Relaxed structures from a DFT study of interstitial F in amorphous InGaZnO4 (cooled at 270 K/ps)

They can include metastable forms and reference structures, such as a clean host or a free molecule. Learned potentials proposed many of the starting structures, and made any amorphous part.

A periodic cell (FGa24In24O96Zn24, charge -1), relaxed in r2SCAN:
169
Lattice="13.0094 0 0 0 13.0094 0 0 0 13.0094" pbc="T T T"
O 6.822 10.238 0.043
O 7.292 2.574 0.088
O 8.846 7.923 0.228
Ga 8.229 11.416 0.346
O 3.308 2.494 0.458
O 11.857 3.581 0.589
O 3.274 6.018 0.562
Zn 3.791 8.133 0.587
In 5.353 5.643 0.743
O 12.758 10.025 0.731
O 11.681 12.579 0.978
O 8.393 0.054 1.172
O 7.416 5.395 1.153
Zn 10.623 7.398 1.201
O 5.53 7.607 1.471
In 7.296 8.801 1.491
O 4.225 12.832 1.523
In 10.895 10.683 1.706
Ga 10.868 4.191 1.937
O 1.368 12.274 1.856
O 0.864 6.968 1.953
O 8.689 10.426 2.044
In 7.288 3.445 2.122
O 10.062 5.818 2.115
Zn 0.379 8.868 2.129
O 3.575 9.245 2.141
O 5.036 4.112 2.211
In 3.079 2.898 2.432
O 9.461 3.028 2.449
Zn 2.601 6.08 2.444
In 2.937 11.162 2.411
O 1.097 1.991 2.494
O 11.235 8.679 2.526
In 12.765 0.289 2.719
Zn 7.886 0.291 2.997
O 6.656 1.804 3.116
Zn 8.564 6.091 3.213
In 5.112 0.446 3.326
Ga 4.798 8.38 3.321
O 2.045 4.431 3.447
O 12.109 4.447 3.41
O 6.543 8.949 3.45
O 1.244 9.954 3.511
Zn 0.137 6.224 3.599
O 11.397 11.607 3.573
Ga 0.361 3.138 3.696
O 4.093 6.653 3.655
Zn 7.545 10.54 3.805
O 6.577 12.14 3.834
O 7.349 4.827 3.94
Zn 5.399 5.11 3.89
O 11.827 1.762 3.989
Ga 10.027 2.167 3.993
O 3.707 12.002 4.146
O 3.628 1.821 4.185
O 9.266 0.55 4.298
O 8.973 7.739 4.271
Ga 10.778 8.249 4.287
O 0.609 12.839 4.723
Zn 2.402 0.374 4.828
O 11.705 6.707 4.773
Ga 2.124 8.974 4.815
O 1.439 7.279 4.907
Ga 10.131 12.063 4.873
O 3.987 9.13 4.955
In 12.89 10.93 5.115
Zn 10.871 5.035 5.19
O 8.883 10.759 5.211
O 0.993 2.636 5.394
O 9.798 3.355 5.357
Zn 3.116 6.267 5.418
O 11.784 9.262 5.408
O 4.587 4.575 5.539
In 3.015 3.283 5.654
Zn 8.061 4.194 5.715
Zn 12.475 1.008 5.83
Ga 8.248 7.334 5.948
In 4.197 11.109 5.977
O 1.539 10.114 6.18
O 9.178 5.803 6.324
O 6.473 6.976 6.279
Zn 12.799 7.686 6.318
O 11.293 12.381 6.277
O 2.022 4.978 6.552
O 6.148 10.369 6.59
O 3.062 12.805 6.576
Ga 7.997 10.446 6.788
O 11.7 4.558 6.931
O 6.864 3.542 7.043
O 3.994 6.859 7.115
In 0.514 3.673 7.249
In 5.19 8.527 7.162
O 8.368 8.675 7.242
Zn 10.447 2.929 7.3
In 5.645 5.234 7.283
O 12.277 1.969 7.512
O 11.324 7.64 7.578
O 2.565 2.353 7.697
O 3.68 9.991 7.703
O 9.368 1.435 7.808
O 1.149 7.814 7.887
Zn 10.166 12.72 7.875
Ga 1.714 9.57 8.001
Ga 2.505 0.515 8.12
In 10.547 5.846 8.116
O 8.733 11.414 8.145
In 2.404 6.218 8.345
O 12.941 10.321 8.442
In 7.684 2.342 8.529
O 9.409 4.092 8.727
O 4.197 4.807 8.864
Zn 11.797 8.81 8.91
O 1.336 4.463 9.082
O 6.903 5.839 9.137
In 7.762 7.917 9.095
O 0.952 0.237 9.19
O 6.815 0.55 9.228
Ga 3.186 3.312 9.174
F 4.849 2.268 9.268
O 5.696 8.298 9.34
Zn 12.132 1.484 9.362
O 3.633 12.842 9.373
Zn 3.896 10.888 9.469
Ga 12.882 11.732 9.56
O 11.244 12.728 9.617
O 9.364 6.788 9.67
O 2.262 9.875 9.825
O 11.88 5.808 9.94
In 7.663 11.74 9.869
Ga 8.375 4.902 10.011
Ga 5.196 0.428 10.059
In 5.169 6.222 10.322
O 3.153 6.825 10.263
O 5.602 11.342 10.346
O 7.312 3.33 10.386
Ga 0.105 4.581 10.473
O 7.981 9.585 10.455
O 12.185 2.991 10.554
O 11.102 8.631 10.744
O 2.57 2.712 10.771
Ga 2.577 8.448 10.939
Zn 1.568 1.084 11.001
Ga 10.744 6.662 11.093
In 5.972 9.409 11.304
O 12.671 11.177 11.308
Ga 6.094 2.902 11.702
O 9.23 5.361 11.675
Zn 9.465 9.228 11.657
O 8.308 12.576 11.679
O 5.178 1.226 11.75
In 10.904 12.531 11.833
O 5.01 4.448 11.881
O 6.466 6.95 11.879
O 4.059 8.97 11.932
O 12.852 0.874 11.971
O 1.007 4.959 12.021
Zn 12.572 9.189 11.969
O 10.146 1.488 12.103
O 1.214 8.183 12.094
O 2.471 12.805 12.142
Ga 11.771 2.391 12.286
In 2.876 4.179 12.281
Ga 8.448 1.193 12.733
Ga 8.056 6.308 12.688
O 11.642 6.919 12.699
O 9.955 10.789 12.702
Ga 3.785 0.733 13.003
Zn 0.565 6.563 13.003
In 0.635 12.02 12.995

A periodic cell (FGa24In24O96Zn24, charge -1), relaxed in HSE06:
169
Lattice="13.0094 0 0 0 13.0094 0 0 0 13.0094" pbc="T T T"
Ga 3.784 0.751 0.009
O 6.824 10.241 0.029
In 0.641 12.025 0.002
O 7.299 2.563 0.078
O 8.824 7.921 0.233
Ga 8.226 11.426 0.336
O 3.29 2.506 0.474
O 11.823 3.572 0.583
O 3.281 6.012 0.555
Zn 3.831 8.155 0.578
O 12.744 10.027 0.731
In 5.336 5.626 0.761
O 11.701 12.575 0.994
O 7.386 5.36 1.103
O 8.4 0.057 1.165
Zn 10.603 7.385 1.199
O 5.546 7.594 1.453
In 7.286 8.817 1.472
O 4.218 12.855 1.54
In 10.892 10.687 1.702
Ga 10.86 4.186 1.943
O 0.862 6.968 1.949
O 1.368 12.243 1.871
O 8.691 10.429 2.023
In 7.296 3.447 2.11
O 10.044 5.807 2.119
Zn 0.368 8.867 2.126
O 3.609 9.273 2.128
O 5.024 4.105 2.217
In 3.067 2.897 2.443
Zn 2.605 6.085 2.434
In 2.954 11.17 2.425
O 1.099 1.975 2.508
O 9.46 3.029 2.468
O 11.217 8.682 2.521
In 12.778 0.278 2.731
Zn 7.888 0.313 2.989
O 6.646 1.816 3.093
In 5.116 0.457 3.331
Zn 8.585 6.096 3.262
Ga 4.801 8.386 3.318
O 2.031 4.432 3.425
O 12.105 4.429 3.411
O 6.542 8.956 3.42
O 1.252 9.94 3.511
Zn 0.15 6.204 3.595
O 4.106 6.657 3.644
O 11.395 11.597 3.575
Ga 0.359 3.126 3.699
Zn 7.541 10.549 3.792
O 6.578 12.154 3.809
O 7.354 4.821 3.93
Zn 5.397 5.09 3.894
O 11.833 1.748 3.991
Ga 10.037 2.164 4.001
O 3.626 1.825 4.189
O 3.721 12.005 4.155
O 9.277 0.547 4.286
O 8.982 7.741 4.305
Ga 10.785 8.246 4.282
O 0.608 12.825 4.733
Zn 2.408 0.362 4.845
O 11.714 6.707 4.759
Ga 2.124 8.964 4.817
O 1.455 7.269 4.897
O 3.981 9.136 4.939
Ga 10.128 12.058 4.873
In 12.899 10.913 5.086
Zn 10.886 5.035 5.209
O 8.864 10.775 5.217
O 1.004 2.644 5.395
O 9.807 3.345 5.368
Zn 3.126 6.261 5.414
O 11.783 9.265 5.398
O 4.587 4.562 5.548
In 3.022 3.274 5.669
Zn 8.069 4.191 5.714
Zn 12.462 0.992 5.836
Ga 8.261 7.335 5.981
In 4.2 11.095 5.974
O 1.522 10.096 6.178
O 9.19 5.8 6.325
O 6.489 6.97 6.313
Zn 12.797 7.688 6.316
O 11.271 12.386 6.28
O 2.035 4.964 6.556
O 6.14 10.355 6.582
O 3.069 12.787 6.589
Ga 7.986 10.447 6.793
O 11.712 4.572 6.945
O 6.872 3.552 7.056
O 4.005 6.856 7.109
In 0.515 3.679 7.238
In 5.196 8.52 7.178
Zn 10.441 2.938 7.315
In 5.644 5.231 7.288
O 8.361 8.682 7.264
O 12.279 1.983 7.508
O 11.331 7.635 7.585
O 2.576 2.346 7.697
O 3.68 9.98 7.684
O 9.363 1.446 7.851
O 1.167 7.8 7.87
Zn 10.149 12.721 7.887
Ga 1.711 9.557 7.996
Ga 2.516 0.513 8.124
In 10.556 5.849 8.127
O 8.699 11.428 8.149
In 2.417 6.215 8.333
In 7.667 2.334 8.531
O 12.949 10.314 8.467
O 9.417 4.112 8.729
O 4.199 4.808 8.863
Zn 11.776 8.819 8.914
O 1.333 4.465 9.069
O 6.898 5.842 9.147
In 7.762 7.917 9.112
O 0.96 0.238 9.193
O 6.795 0.554 9.23
Ga 3.172 3.323 9.171
F 4.83 2.268 9.269
O 5.708 8.304 9.327
Zn 12.137 1.479 9.354
Zn 3.899 10.886 9.449
O 3.634 12.839 9.381
Ga 12.893 11.734 9.566
O 11.257 12.72 9.624
O 9.37 6.801 9.659
O 2.275 9.861 9.807
In 7.643 11.748 9.872
Ga 8.368 4.902 10.003
O 11.873 5.795 9.953
Ga 5.185 0.439 10.068
O 3.168 6.835 10.238
In 5.17 6.229 10.32
O 5.601 11.332 10.338
O 7.309 3.327 10.376
Ga 0.111 4.577 10.471
O 7.976 9.59 10.453
O 12.202 2.982 10.559
O 2.562 2.729 10.77
O 11.095 8.633 10.753
Ga 2.582 8.444 10.929
Zn 1.567 1.091 11.013
Ga 10.737 6.659 11.094
In 5.975 9.413 11.294
O 12.696 11.192 11.319
Ga 6.099 2.912 11.704
O 9.206 5.387 11.658
Zn 9.46 9.246 11.658
O 8.256 12.578 11.679
O 5.165 1.243 11.753
O 6.467 6.985 11.841
In 10.943 12.533 11.844
O 5.01 4.452 11.887
O 4.066 8.97 11.912
O 12.846 0.872 11.983
O 1.021 4.961 12.009
Zn 12.579 9.197 11.966
O 10.147 1.459 12.096
O 1.212 8.179 12.069
O 2.463 12.826 12.171
Ga 11.76 2.388 12.281
In 2.879 4.177 12.286
Ga 8.445 1.179 12.72
Ga 8.026 6.32 12.673
O 11.629 6.915 12.698
O 9.957 10.82 12.69
Zn 0.557 6.566 12.991
